Relaxed structures from a DFT study of Na on C's site in SiC (P63mc)

They can include metastable forms and reference structures, such as a clean host or a free molecule. Learned potentials proposed many of the starting structures, and made any amorphous part.

A periodic cell (C47NaSi48, charge +1), relaxed in r2SCAN:
96
Lattice="0 0 10.0772 9.2335 5.3309 0 0 10.6619 0" pbc="T T T"
Si 0.021 0.013 0.006
Si 6.165 5.336 0.008
Si 1.557 7.996 0.007
Si 4.626 8.007 0.009
Si 7.717 8.007 0.005
Si 6.164 10.677 0.006
Si 7.709 13.33 0.01
C 1.623 2.714 1.83
C 0.039 0.029 1.918
C 4.653 2.685 1.87
C 0.02 5.34 1.875
C 6.183 5.346 1.897
C 3.114 5.352 1.871
C 1.565 8.002 1.89
C 4.644 8.012 1.895
C 7.74 8.014 1.917
C 3.096 10.675 1.874
C 6.173 10.682 1.889
C 7.723 13.343 1.896
Si 0.127 1.85 2.474
Si 1.575 4.48 2.483
Si 4.64 4.456 2.511
Si 7.724 4.46 2.52
Si 0.024 7.111 2.51
Si 3.106 7.119 2.515
Si 6.186 7.123 2.519
Si 1.569 9.777 2.511
Si 4.631 9.792 2.51
Si 7.711 9.796 2.511
Si 3.128 12.452 2.482
Si 6.179 12.458 2.515
C 4.627 4.448 4.407
C 7.683 4.442 4.417
C 1.561 4.48 4.376
C 0.013 7.086 4.402
C 3.099 7.097 4.41
C 6.15 7.095 4.415
C 1.616 9.731 4.394
C 4.605 9.796 4.403
C 7.696 9.859 4.394
C 3.12 12.44 4.376
C 6.155 12.462 4.41
Si 1.621 2.713 4.918
Si 4.633 2.683 5.032
Si 0.017 5.33 5.041
Si 3.102 5.337 5.032
Na 8.591 6.738 4.989
Si 3.086 10.678 5.04
Si 6.141 5.321 5.06
Si 1.571 7.935 5.052
Si 4.586 8.024 5.062
Si 6.118 10.72 5.053
Si 7.703 13.285 5.062
Si 7.032 8.439 5.3
Si 0.054 9.869 5.301
C 1.507 2.648 6.839
C 4.614 2.669 6.91
C 0.002 5.328 6.923
C 3.079 5.326 6.91
C 6.151 5.327 6.936
C 1.559 7.974 6.944
C 4.591 7.992 6.95
C 3.076 10.664 6.922
C 6.146 10.69 6.945
C 7.675 7.994 6.97
C 7.679 13.308 6.95
C 9.222 15.978 6.97
Si 1.541 0.889 7.539
Si 0.002 3.555 7.54
Si 3.076 3.552 7.513
Si 1.551 6.204 7.565
Si 4.608 6.22 7.567
Si 7.674 6.207 7.597
Si 0 8.838 7.592
Si 3.074 8.885 7.575
Si 6.115 8.907 7.592
Si 7.693 11.547 7.575
Si 4.609 11.568 7.566
Si 6.153 14.207 7.567
C 1.55 0.904 9.434
C 0.018 3.556 9.435
C 3.094 3.563 9.41
C 1.554 6.221 9.452
C 4.633 6.23 9.456
C 7.706 6.225 9.473
C 0.017 8.883 9.476
C 3.088 8.896 9.462
C 6.163 8.899 9.476
C 4.626 11.562 9.452
C 7.71 11.553 9.462
C 6.174 14.223 9.456
Si 1.568 2.683 10.037
Si 4.63 2.677 10.061
Si 0.016 5.334 10.068
Si 3.095 5.337 10.061
Si 3.088 10.674 10.067

A periodic cell (C47NaSi48, charge +1, atomic moments summing to 0.9 μB), relaxed in r2SCAN:
96
Lattice="0 0 10.0772 9.2335 5.3309 0 0 10.6619 0" pbc="T T T"
Si 0 5.319 -0.001
Si 3.08 5.319 0.003
Si 6.152 10.649 0.002
Si 4.625 13.313 0
C -0.001 10.57 1.826
C 1.529 2.618 1.911
C 3.076 5.302 1.887
C 6.157 5.308 1.865
C 7.699 7.949 1.907
C 1.538 7.957 1.862
C 4.61 7.972 1.88
C 3.075 10.64 1.866
C 6.155 10.632 1.886
C 9.232 10.631 1.888
C 4.623 13.302 1.881
C 7.694 13.287 1.864
Si 1.536 4.41 2.51
Si 4.623 4.42 2.5
Si 9.229 6.968 2.466
Si 3.073 7.08 2.506
Si 6.142 7.078 2.502
Si 1.551 9.724 2.475
Si 7.692 9.739 2.509
Si 4.607 9.75 2.5
Si 3.087 12.411 2.503
Si 6.159 12.409 2.507
Si 9.232 12.411 2.502
Si 7.679 15.055 2.476
C 4.639 4.44 4.39
C 1.539 4.463 4.4
C -0.001 7.097 4.399
C 3.06 7.105 4.399
C 6.079 7.059 4.381
C 1.56 9.736 4.369
C 4.594 9.771 4.39
C 7.694 9.79 4.399
C 3.151 12.393 4.381
C 6.176 12.429 4.4
C 7.673 15.064 4.37
Si 9.232 15.89 4.914
Na 0.007 2.5 5.001
Si 0 5.345 5.045
Si 3.115 5.35 5.048
Si 6.162 5.314 5.028
Si 1.535 7.972 5.023
Si 4.552 8.005 5.042
Si 3.071 10.647 5.028
Si 6.119 10.677 5.048
Si 4.683 13.335 5.042
Si 7.699 13.299 5.023
Si 2.26 3.019 5.292
Si 6.98 8.341 5.289
C -0.001 0.037 6.837
C 0 5.335 6.924
C 6.155 5.33 6.912
C 3.084 5.354 6.94
C 1.534 7.998 6.903
C 4.589 7.992 6.938
C 3.077 10.661 6.912
C 6.15 10.684 6.939
C 4.644 13.323 6.939
C 7.699 13.328 6.903
C 1.548 2.676 6.965
C 7.687 8.004 6.965
Si 7.689 6.215 7.534
Si 0 8.888 7.51
Si 1.545 11.548 7.534
Si 0.002 3.578 7.585
Si 3.119 3.578 7.588
Si 1.542 6.227 7.56
Si 4.619 6.226 7.567
Si 3.063 8.883 7.557
Si 6.116 8.907 7.583
Si 4.617 11.555 7.566
Si 7.693 11.557 7.56
Si 6.173 14.214 7.557
C 1.54 6.203 9.448
C 7.699 6.202 9.428
C 0 8.869 9.405
C 3.073 8.873 9.443
C 1.534 11.534 9.429
C 7.695 11.534 9.448
C 6.161 14.203 9.444
C 0.001 3.539 9.462
C 3.086 3.543 9.473
C 4.62 6.208 9.453
C 6.149 8.874 9.469
C 4.615 11.539 9.452
Si 9.232 15.961 10.031
Si 1.537 2.641 10.076
Si 6.158 5.316 10.06
Si 1.536 7.979 10.054
Si 4.608 7.983 10.076
Si 7.694 7.972 10.074
Si 3.075 10.648 10.06
Si 7.697 13.31 10.055

A periodic cell (C47NaSi48, charge +3), relaxed in r2SCAN:
96
Lattice="0 0 10.0772 9.2335 5.3309 0 0 10.6619 0" pbc="T T T"
Si 0.007 5.345 0.008
Si 3.089 5.343 0.006
Si 6.153 5.33 0.005
Si 1.553 7.987 0.015
Si 4.604 8.001 0.007
Si 3.093 10.661 0.007
Si 6.154 10.679 0.015
Si 4.632 13.331 0.006
Si 7.691 13.314 0.007
C 1.631 2.719 1.829
Si 0.102 1.836 1.855
C 0.009 5.337 1.895
C 3.09 5.341 1.895
C 6.164 5.336 1.909
C 1.545 8.002 1.9
C 4.612 8.011 1.894
C 7.709 8.008 1.865
C 0.017 10.668 1.865
C 3.087 10.667 1.895
C 6.163 10.664 1.9
C 4.631 13.332 1.895
C 7.705 13.316 1.894
Si 4.615 4.442 2.529
Si 1.549 4.474 2.52
Si 0.011 7.109 2.528
Si 3.08 7.11 2.525
Si 6.117 7.123 2.491
Si 1.565 9.772 2.512
Si 4.623 9.783 2.529
Si 7.706 9.797 2.513
Si 3.109 12.432 2.52
Si 6.157 12.439 2.525
Si 7.688 15.063 2.49
Na 8.296 6.561 3.781
C 3.053 1.774 4.409
C 1.525 4.425 4.409
C 4.622 4.446 4.42
C 0.004 7.107 4.423
C 3.086 7.092 4.416
C 6.167 7.135 4.437
C 1.581 9.746 4.418
C 4.617 9.779 4.423
C 7.691 9.825 4.418
C 6.143 12.451 4.416
C 7.722 15.099 4.437
Si 4.6 2.675 5.05
Si 3.079 5.313 5.049
Si 1.507 2.649 5.065
Si 0.016 5.342 5.055
Si 6.137 5.32 5.08
Si 1.558 7.945 5.057
Si 4.58 8.012 5.062
Si 3.095 10.671 5.055
Si 6.12 10.704 5.056
Si 7.688 13.286 5.062
Si 7.451 8.237 5.244
Si 0.084 10.322 5.246
C 1.53 2.661 6.944
C 4.617 2.665 6.928
C 0.001 5.332 6.935
C 3.077 5.332 6.927
C 6.153 5.329 6.944
C 1.54 7.988 6.937
C 4.608 7.999 6.94
C 3.079 10.662 6.935
C 6.149 10.667 6.937
C 7.692 13.318 6.941
C 7.68 8.013 7.012
C 0.007 10.641 7.012
Si 3.095 3.564 7.546
Si 0.015 3.573 7.574
Si 1.546 6.212 7.572
Si 4.61 6.221 7.572
Si 7.676 6.208 7.574
Si 0.001 8.826 7.606
Si 3.071 8.887 7.574
Si 6.107 8.914 7.605
Si 7.693 11.542 7.574
Si 1.563 11.554 7.573
Si 4.613 11.56 7.572
Si 6.154 14.209 7.573
C 3.118 3.578 9.432
C 0.014 3.564 9.457
C 1.548 6.219 9.463
C 4.625 6.229 9.465
C 7.697 6.221 9.454
C 0.006 8.856 9.474
C 3.076 8.89 9.462
C 6.134 8.905 9.474
C 7.698 11.546 9.462
C 1.554 11.558 9.457
C 4.621 11.558 9.463
C 6.168 14.218 9.465
Si 1.601 2.702 9.985
Si 7.672 8.02 10.009
Si 0.008 10.63 10.009

A periodic cell (C47NaSi48, charge -2, atomic moments summing to 0.5 μB), relaxed in r2SCAN:
96
Lattice="0 0 10.0772 9.2335 5.3309 0 0 10.6619 0" pbc="T T T"
Si 4.616 2.679 0.008
Si 0.004 5.342 0.001
Si 3.078 5.336 0.009
Si 4.624 8.012 0.013
Si 6.161 10.669 0.015
Si 0.026 1.819 1.659
C 1.625 2.721 1.881
C 4.634 2.678 1.896
C 0.004 5.329 1.885
C 6.157 5.347 1.89
C 3.087 5.35 1.896
C 1.547 8 1.886
C 4.614 8.009 1.901
C 7.644 8.041 1.9
C 0.006 10.61 1.865
C 3.086 10.679 1.887
C 6.158 10.68 1.9
C 7.7 13.323 1.885
Si 3.093 1.796 2.54
Si 1.549 4.455 2.536
Si 4.617 4.454 2.528
Si 0.007 7.104 2.516
Si 3.079 7.12 2.537
Si 6.151 7.13 2.54
Si 1.55 9.773 2.511
Si 4.622 9.787 2.53
Si 7.692 9.788 2.541
Si 6.163 12.45 2.538
Si 7.688 15.089 2.502
Na 9.021 6.405 3.929
C 7.654 4.449 4.394
C 1.552 4.486 4.42
C 4.618 4.46 4.418
C 0.009 7.082 4.387
C 3.071 7.123 4.428
C 6.143 7.134 4.432
C 1.592 9.785 4.387
C 4.622 9.791 4.42
C 7.676 9.844 4.427
C 3.117 12.459 4.423
C 6.175 12.463 4.428
Si 4.636 2.686 5.045
Si 0.008 5.345 5.032
Si 3.084 5.351 5.045
Si 6.154 5.354 5.042
Si 4.607 8.015 5.048
Si 3.086 10.691 5.034
Si 6.147 10.7 5.047
Si 1.516 2.696 5.059
Si 1.507 7.997 5.078
Si 7.664 8.108 5.128
Si 7.746 13.33 5.082
Si 0.017 9.865 5.382
C 4.618 2.679 6.932
C 3.089 5.336 6.93
C 6.154 5.338 6.922
C 0.004 5.352 6.92
C 4.623 8.011 6.934
C 3.083 10.668 6.918
C 6.145 10.672 6.935
C 1.554 2.699 6.96
C 9.231 5.38 7.015
C 1.588 7.969 6.972
C 7.668 8.043 6.994
C 7.652 13.3 6.975
Si 1.554 0.915 7.547
Si 0.002 8.851 7.528
Si 0.006 3.58 7.558
Si 3.09 3.572 7.564
Si 6.153 3.556 7.573
Si 1.558 6.215 7.576
Si 4.618 6.236 7.56
Si 7.683 6.247 7.553
Si 3.089 8.888 7.574
Si 6.138 8.911 7.589
Si 7.685 11.547 7.576
Si 4.616 11.567 7.563
C 0.008 3.611 9.42
C 7.653 6.213 9.419
C 0.007 8.884 9.439
C 1.591 11.545 9.417
C 3.092 3.57 9.45
C 6.157 3.565 9.467
C 1.545 6.226 9.469
C 4.612 6.237 9.459
C 3.088 8.896 9.468
C 6.151 8.903 9.469
C 4.631 11.566 9.46
C 7.697 11.557 9.468
Si 0.005 0.047 10.037
Si 1.52 2.663 10.053
Si 6.149 5.344 10.074
Si 1.535 8.011 10.075
Si 7.736 7.988 10.064
Si 3.092 10.675 10.074
Si 7.709 13.341 10.072

A periodic cell (C47NaSi48, atomic moments summing to 0.5 μB), relaxed in r2SCAN:
96
Lattice="0 0 10.0772 9.2335 5.3309 0 0 10.6619 0" pbc="T T T"
Si 6.167 5.337 0.008
Si 1.553 7.997 0.004
Si 4.63 8.008 0.007
Si 7.714 8.009 0.003
Si 0.021 10.672 0.003
Si 6.164 10.673 0.004
Si 7.711 13.332 0.007
C 1.625 2.715 1.83
C 0.041 0.029 1.913
C 0.022 5.339 1.869
C 6.182 5.346 1.893
C 3.113 5.354 1.873
C 1.563 8.003 1.887
C 4.644 8.01 1.893
C 7.74 8.017 1.913
C 3.096 10.677 1.869
C 6.174 10.679 1.887
C 4.655 13.346 1.873
C 7.721 13.344 1.893
Si 0.126 1.85 2.472
Si 1.574 4.481 2.486
Si 4.641 4.456 2.512
Si 7.723 4.462 2.523
Si 0.022 7.109 2.511
Si 3.104 7.124 2.526
Si 6.186 7.122 2.523
Si 1.57 9.779 2.516
Si 4.629 9.792 2.511
Si 7.715 9.797 2.517
Si 3.128 12.45 2.486
Si 6.182 12.453 2.526
C 4.623 4.446 4.407
C 7.669 4.44 4.406
C 1.564 4.48 4.378
C 0.015 7.075 4.393
C 3.093 7.106 4.417
C 6.141 7.087 4.406
C 1.617 9.745 4.386
C 4.596 9.803 4.393
C 7.709 9.854 4.386
C 3.123 12.441 4.378
C 6.161 12.451 4.416
Si 1.625 2.715 4.923
Si 0.016 5.328 5.034
Si 3.103 5.347 5.032
Na 8.582 6.731 4.985
Si 3.083 10.677 5.034
Si 4.642 13.341 5.032
Si 6.141 5.322 5.053
Si 1.549 7.953 5.061
Si 4.602 8.034 5.066
Si 6.123 10.692 5.061
Si 7.72 13.296 5.066
Si 7.005 8.45 5.316
Si 0.049 9.837 5.316
C 1.512 2.65 6.842
C 4.611 2.67 6.912
C -0.001 5.329 6.923
C 3.079 5.323 6.912
C 6.154 5.33 6.936
C 3.076 10.662 6.923
C 9.226 5.329 6.981
C 1.568 7.967 6.957
C 4.588 7.986 6.957
C 7.689 7.991 6.981
C 6.144 10.701 6.957
C 7.67 13.308 6.957
Si 1.54 0.89 7.539
Si 0.002 3.553 7.539
Si 3.075 3.552 7.511
Si 1.553 6.205 7.565
Si 4.607 6.22 7.565
Si 7.683 6.212 7.597
Si 0.002 8.842 7.563
Si 3.077 8.877 7.576
Si 6.12 8.908 7.562
Si 4.611 11.569 7.565
Si 7.687 11.553 7.576
Si 6.152 14.207 7.565
C 1.553 0.903 9.435
C 0.02 3.558 9.435
C 3.095 3.564 9.413
C 6.171 3.563 9.456
C 1.553 6.218 9.453
C 4.633 6.228 9.456
C 7.707 6.226 9.474
C 0.016 8.883 9.468
C 3.088 8.896 9.463
C 6.162 8.899 9.467
C 4.623 11.562 9.453
C 7.709 11.553 9.463
Si 1.567 2.682 10.037
Si 4.632 2.676 10.063
Si 0.014 5.334 10.068
Si 3.094 5.339 10.063
Si 3.088 10.672 10.068

A periodic cell (C47NaSi48, charge +2, atomic moments summing to 0.4 μB), relaxed in r2SCAN:
96
Lattice="0 0 10.0772 9.2335 5.3309 0 0 10.6619 0" pbc="T T T"
Si 4.624 2.669 0.008
Si 0.005 5.345 0.008
Si 3.085 5.336 0.009
Si 6.153 5.329 0.006
Si 1.548 7.991 0.016
Si 4.609 8.001 0.008
Si 3.092 10.66 0.008
Si 6.155 10.672 0.016
Si 7.694 13.319 0.008
Si 0.075 1.821 1.684
C 1.631 2.719 1.847
C 0.005 5.331 1.899
C 3.086 5.338 1.899
C 6.164 5.336 1.91
C 1.543 7.996 1.902
C 4.604 8.01 1.896
C 7.673 8.021 1.868
C 0.011 10.63 1.867
C 3.08 10.666 1.899
C 6.157 10.665 1.902
C 4.627 13.331 1.899
C 7.7 13.309 1.897
Si 4.615 4.442 2.528
Si 1.546 4.454 2.523
Si 0.008 7.104 2.527
Si 3.077 7.107 2.523
Si 6.119 7.13 2.491
Si 1.55 9.77 2.515
Si 4.617 9.783 2.527
Si 7.697 9.785 2.515
Si 3.091 12.44 2.523
Si 6.153 12.438 2.523
Si 7.695 15.061 2.49
Na 8.361 6.601 3.703
C 3.051 1.771 4.416
C 1.521 4.424 4.416
C 4.622 4.446 4.421
C 0.004 7.111 4.423
C 3.087 7.094 4.418
C 6.18 7.13 4.437
C 1.58 9.749 4.424
C 4.621 9.776 4.422
C 7.694 9.822 4.424
C 6.145 12.452 4.417
C 7.725 15.113 4.437
Si 1.51 2.65 5.086
Si 4.599 2.675 5.053
Si 0.015 5.346 5.056
Si 3.078 5.312 5.052
Si 6.144 5.324 5.075
Si 1.557 7.952 5.059
Si 4.592 8.007 5.061
Si 3.098 10.667 5.055
Si 6.126 10.701 5.058
Si 7.691 13.299 5.061
Si 7.484 8.216 5.243
Si 0.083 10.365 5.245
C 4.616 2.665 6.93
C 0.001 5.339 6.933
C 3.077 5.332 6.93
C 6.152 5.329 6.939
C 1.541 7.99 6.939
C 4.612 7.997 6.94
C 3.085 10.659 6.932
C 6.151 10.667 6.938
C 7.692 13.323 6.94
C 1.533 2.662 6.957
C 7.682 8.014 7.019
C 0.009 10.641 7.018
Si 0.016 3.581 7.581
Si 3.095 3.564 7.559
Si 1.545 6.214 7.576
Si 4.611 6.219 7.575
Si 7.674 6.207 7.58
Si 0.002 8.831 7.61
Si 3.075 8.885 7.576
Si 6.111 8.913 7.609
Si 7.693 11.547 7.576
Si 1.57 11.551 7.58
Si 4.615 11.558 7.576
Si 6.153 14.211 7.575
C 0.012 3.584 9.447
C 3.108 3.572 9.437
C 7.682 6.212 9.446
C 1.571 11.546 9.447
C 1.548 6.221 9.466
C 4.621 6.227 9.467
C 0.006 8.862 9.471
C 3.077 8.886 9.465
C 6.139 8.901 9.471
C 7.695 11.549 9.465
C 4.623 11.558 9.466
C 6.164 14.216 9.467
Si 1.579 2.689 10.014
Si 7.69 8.009 10.03
Si 0.009 10.651 10.03

A periodic cell (C47NaSi48, charge +2, atomic moments summing to 0.4 μB), relaxed in r2SCAN:
96
Lattice="0 0 10.0772 9.2335 5.3309 0 0 10.6619 0" pbc="T T T"
Si 0.021 0.014 0.005
Si 6.166 5.337 0.009
Si 1.559 7.993 0.01
Si 4.623 8.004 0.013
Si 7.718 8.008 0.005
Si 6.163 10.681 0.01
Si 7.704 13.329 0.013
C 1.618 2.711 1.832
C 0.039 0.031 1.918
C 4.651 2.685 1.871
C 0.019 5.34 1.88
C 6.185 5.347 1.905
C 3.112 5.35 1.871
C 1.563 8.001 1.891
C 4.644 8.011 1.898
C 7.741 8.014 1.917
C 3.095 10.674 1.881
C 6.172 10.68 1.891
C 7.72 13.343 1.897
Si 0.122 1.848 2.464
Si 1.575 4.477 2.482
Si 4.638 4.455 2.509
Si 0.021 7.113 2.507
Si 3.105 7.115 2.506
Si 6.185 7.128 2.514
Si 1.567 9.774 2.505
Si 4.631 9.789 2.508
Si 7.709 9.798 2.505
Si 3.125 12.453 2.483
Si 6.175 12.458 2.506
Si 7.726 15.12 2.514
C 1.559 4.48 4.377
C 4.631 4.451 4.407
C 0.01 7.097 4.408
C 3.098 7.087 4.403
C 6.148 7.111 4.42
C 1.617 9.72 4.396
C 4.613 9.788 4.409
C 7.687 9.867 4.396
C 3.119 12.438 4.377
C 6.147 12.466 4.403
C 7.694 15.095 4.421
Si 1.622 2.714 4.924
Si 4.627 2.687 5.034
Si 0.021 5.333 5.045
Si 3.102 5.33 5.033
Na 8.597 6.74 4.981
Si 1.582 7.918 5.047
Si 3.091 10.678 5.045
Si 6.109 10.739 5.047
Si 6.143 5.323 5.066
Si 4.566 8.015 5.055
Si 7.685 13.274 5.055
Si 7.07 8.432 5.281
Si 0.066 9.902 5.282
C 1.506 2.646 6.844
C 4.617 2.668 6.912
C 0.002 5.329 6.922
C 3.08 5.33 6.912
C 6.15 5.328 6.936
C 1.55 7.979 6.937
C 4.598 7.997 6.942
C 3.077 10.664 6.922
C 6.146 10.68 6.937
C 7.685 13.31 6.942
C 7.67 8.003 6.959
C 9.227 15.968 6.959
Si 0.004 3.561 7.543
Si 3.078 3.554 7.521
Si 1.547 11.549 7.543
Si 1.548 6.203 7.567
Si 4.611 6.219 7.571
Si 7.669 6.204 7.592
Si -0.001 8.831 7.617
Si 3.072 8.891 7.575
Si 6.11 8.911 7.617
Si 7.697 11.542 7.575
Si 4.607 11.565 7.567
Si 6.152 14.211 7.571
C 1.551 0.901 9.436
C 0.017 3.557 9.436
C 3.096 3.564 9.412
C 1.554 6.222 9.452
C 4.633 6.231 9.457
C 7.709 6.227 9.467
C 0.016 8.884 9.486
C 3.088 8.894 9.46
C 6.163 8.899 9.486
C 4.627 11.561 9.452
C 7.707 11.554 9.46
C 6.174 14.224 9.457
Si 1.57 2.683 10.036
Si 4.63 2.678 10.063
Si 0.015 5.336 10.069
Si 3.095 5.336 10.062
Si 3.09 10.672 10.069

A periodic cell (C47NaSi48, atomic moments summing to 0.4 μB), relaxed in r2SCAN:
96
Lattice="0 0 10.0772 9.2335 5.3309 0 0 10.6619 0" pbc="T T T"
Si 9.205 7.098 1.699
C 1.583 2.694 1.825
C 7.64 8.027 1.837
C 9.228 15.939 1.84
C 0 5.339 1.864
C 3.091 5.348 1.863
C 6.167 5.34 1.859
C 1.542 8.006 1.878
C 4.615 8.003 1.869
C 3.081 10.662 1.864
C 6.161 10.666 1.876
C 4.636 13.336 1.863
C 7.697 13.328 1.871
Si 7.684 4.438 2.501
Si 1.552 4.475 2.481
Si 4.63 4.455 2.491
Si 0 7.115 2.506
Si 3.079 7.12 2.511
Si 6.143 7.105 2.499
Si 1.537 9.783 2.502
Si 4.62 9.775 2.505
Si 7.699 9.775 2.501
Si 3.111 12.44 2.479
Si 6.164 12.438 2.511
Na 0.691 2.14 3.95
C 1.537 4.486 4.365
C 4.647 4.463 4.361
C 3.069 7.137 4.401
C 6.111 7.094 4.391
C 7.721 9.707 4.401
C 1.492 9.838 4.402
C 4.61 9.775 4.395
C 3.115 12.419 4.364
C 6.171 12.42 4.401
C 9.229 12.438 4.396
C 7.654 15.075 4.394
Si 0.009 5.322 5.022
Si 6.136 5.324 5.017
Si 1.522 8.013 5.025
Si 4.593 8.01 5.023
Si 6.157 10.645 5.024
Si 3.073 10.678 5.024
Si 7.691 13.304 5.024
Si 4.63 2.7 5.053
Si 3.111 5.328 5.051
Si 9.116 5.293 5.103
Si 7.61 7.917 5.095
Si 2.282 3.097 5.376
C 0.013 5.34 6.903
C 6.154 5.334 6.906
C 3.095 5.405 6.944
C 1.539 8.014 6.905
C 4.622 8.017 6.903
C 7.681 7.997 6.947
C 3.088 10.672 6.905
C 6.168 10.659 6.904
C 4.686 13.309 6.946
C 7.712 13.328 6.904
C 1.522 2.659 6.996
C 9.22 5.323 6.953
Si 0.003 3.565 7.531
Si 3.139 3.592 7.503
Si 0.006 8.868 7.544
Si 3.082 8.892 7.537
Si 6.142 8.903 7.54
Si 1.546 11.552 7.531
Si 4.64 11.554 7.55
Si 7.7 11.555 7.535
Si 1.553 6.242 7.55
Si 7.68 6.219 7.551
Si 4.628 6.252 7.553
Si 6.187 14.215 7.553
C 0.002 3.586 9.414
C 3.119 3.581 9.414
C 6.176 3.565 9.443
C 1.545 6.229 9.444
C 4.634 6.237 9.442
C 7.682 6.217 9.419
C 0.008 8.87 9.425
C 3.082 8.885 9.433
C 6.143 8.905 9.421
C 1.563 11.542 9.415
C 4.625 11.555 9.444
C 7.694 11.559 9.431
Si 1.569 2.687 9.985
Si 7.684 8.014 10
Si 0.005 10.65 10.002
Si 4.631 2.678 10.052
Si 0.001 5.348 10.052
Si 3.093 5.342 10.052
Si 6.16 5.337 10.057
Si 1.545 8.001 10.064
Si 4.62 8.006 10.061
Si 3.088 10.66 10.052
Si 6.16 10.671 10.063
Si 7.7 13.331 10.062

A periodic cell (C47NaSi48, atomic moments summing to 0.4 μB), relaxed in r2SCAN:
96
Lattice="0 0 10.0772 9.2335 5.3309 0 0 10.6619 0" pbc="T T T"
Si 6.138 5.308 0.005
Si 1.524 7.972 0.011
Si 4.598 7.976 0.011
Si 3.068 10.631 0.001
Si 6.138 10.641 0.013
Si 9.213 10.649 0
Si 4.608 13.31 0.001
Si 7.679 13.301 0.009
Si 9.197 7.051 1.724
C 1.563 2.667 1.851
C 3.075 5.321 1.886
C 6.146 5.311 1.885
C 1.522 7.973 1.902
C 4.596 7.976 1.897
C 7.631 7.989 1.874
C 3.058 10.634 1.889
C 6.141 10.636 1.903
C 9.213 10.642 1.891
C 4.61 13.307 1.889
C 7.673 13.297 1.896
C 9.209 15.897 1.861
Si 4.611 4.424 2.517
Si 1.539 4.454 2.501
Si 3.06 7.092 2.537
Si 6.122 7.076 2.526
Si 4.598 9.748 2.529
Si 7.678 9.744 2.526
Si 1.518 9.751 2.528
Si 3.081 12.409 2.51
Si 6.139 12.41 2.537
Si 9.211 12.419 2.529
Si 7.662 15.069 2.526
Na 0.532 2.328 3.964
C 4.627 4.435 4.387
C 1.522 4.471 4.393
C 3.046 7.109 4.426
C 6.078 7.063 4.42
C 4.59 9.749 4.42
C 7.703 9.671 4.431
C 1.473 9.803 4.425
C 3.085 12.388 4.388
C 6.149 12.394 4.427
C 9.206 12.411 4.42
C 7.64 15.053 4.418
Si 6.118 5.291 5.043
Si 1.498 7.985 5.05
Si 3.047 10.649 5.046
Si 7.67 13.281 5.049
Si 4.602 2.672 5.077
Si 3.093 5.301 5.08
Si 9.106 5.302 5.108
Si 7.546 7.897 5.148
Si 4.563 7.984 5.051
Si 6.135 10.62 5.051
Si 9.222 10.632 5.052
Si 2.255 3.059 5.395
C 6.132 5.304 6.933
C 1.517 7.986 6.93
C 4.6 7.99 6.932
C 3.066 10.645 6.928
C 6.147 10.629 6.931
C 9.222 10.642 6.931
C 7.69 13.3 6.93
C 1.498 2.634 7.021
C 3.073 5.375 6.971
C 7.655 7.965 6.986
C 4.662 13.282 6.97
C 9.201 15.963 6.969
Si 3.112 3.562 7.526
Si 1.53 6.214 7.574
Si 4.607 6.223 7.579
Si 7.661 6.183 7.581
Si 3.058 8.865 7.562
Si 6.117 8.875 7.575
Si 9.213 8.869 7.561
Si 1.524 11.524 7.556
Si 4.618 11.527 7.574
Si 7.677 11.528 7.562
Si 6.165 14.185 7.579
Si 9.217 14.176 7.562
C 3.097 3.552 9.438
C 7.663 6.184 9.449
C 9.214 8.887 9.442
C 1.544 11.512 9.44
C 9.22 14.17 9.444
C 1.524 6.2 9.468
C 4.613 6.208 9.468
C 3.061 8.856 9.458
C 6.123 8.874 9.454
C 4.604 11.526 9.468
C 7.673 11.529 9.459
C 6.154 14.197 9.469
Si 1.548 2.658 10.01
Si 7.666 7.981 10.032
Si 9.22 15.947 10.025
Si 3.072 5.313 10.075

A periodic cell (C47NaSi48, charge -1), relaxed in r2SCAN:
96
Lattice="0 0 10.0772 9.2335 5.3309 0 0 10.6619 0" pbc="T T T"
Si 3.07 5.298 0.001
Si 6.142 5.299 0.006
Si 1.526 7.976 0.015
Si 4.615 7.968 0.011
Si 3.073 10.623 -0.001
Si 6.15 10.627 0.014
Si 9.219 10.644 0
Si 4.604 13.302 0
Si 7.689 13.304 0.013
Si 9.198 7.067 1.658
C 1.589 2.671 1.867
C 3.077 5.316 1.89
C 6.152 5.306 1.891
C 1.53 7.968 1.907
C 4.6 7.968 1.897
C 7.615 7.998 1.889
C 3.065 10.628 1.893
C 6.147 10.633 1.905
C 9.219 10.633 1.893
C 4.623 13.301 1.889
C 7.681 13.291 1.9
C 9.214 15.891 1.895
Si 1.542 4.431 2.507
Si 4.613 4.419 2.515
Si 3.067 7.086 2.533
Si 6.133 7.078 2.529
Si 1.514 9.747 2.533
Si 4.606 9.739 2.528
Si 7.68 9.732 2.532
Si 3.093 12.413 2.504
Si 6.148 12.404 2.533
Si 9.219 12.412 2.529
Si 7.676 15.064 2.53
Na 0.663 2.08 3.934
C 4.625 4.425 4.386
C 1.515 4.454 4.393
C 3.053 7.101 4.428
C 6.094 7.054 4.425
C 4.598 9.737 4.42
C 7.708 9.673 4.432
C 1.475 9.803 4.434
C 3.097 12.378 4.393
C 6.154 12.383 4.427
C 9.213 12.407 4.421
C 7.633 15.036 4.426
Si 6.114 5.284 5.044
Si 3.059 10.638 5.048
Si 9.224 10.622 5.048
Si 4.605 2.663 5.08
Si 3.09 5.287 5.08
Si 9.092 5.262 5.135
Si 7.599 7.873 5.126
Si 1.506 7.979 5.055
Si 4.579 7.972 5.052
Si 6.145 10.607 5.053
Si 7.672 13.268 5.054
Si 2.249 3.054 5.396
C 6.13 5.293 6.928
C 1.522 7.981 6.936
C 4.608 7.979 6.933
C 3.074 10.634 6.924
C 6.152 10.62 6.934
C 9.228 10.64 6.925
C 7.695 13.293 6.935
C 1.501 2.621 7.021
C 3.073 5.365 6.973
C 7.663 7.956 6.976
C 4.663 13.271 6.971
C 9.202 15.949 6.98
Si 3.113 3.551 7.54
Si 1.533 6.208 7.58
Si 4.609 6.212 7.583
Si 7.657 6.176 7.583
Si 3.068 8.857 7.567
Si 6.13 8.863 7.581
Si 9.216 8.866 7.56
Si 1.533 11.511 7.561
Si 4.623 11.515 7.579
Si 7.684 11.519 7.566
Si 6.165 14.177 7.583
Si 9.221 14.169 7.585
C 3.084 3.535 9.444
C 7.643 6.167 9.431
C 9.217 8.905 9.424
C 1.566 11.494 9.426
C 1.528 6.201 9.473
C 4.613 6.197 9.472
C 3.072 8.847 9.462
C 6.145 8.86 9.456
C 4.614 11.516 9.473
C 7.679 11.53 9.462
C 6.155 14.188 9.471
C 9.225 14.185 9.46
Si 1.506 2.625 10.04
Si 9.221 5.34 10.062
Si 7.715 7.949 10.059
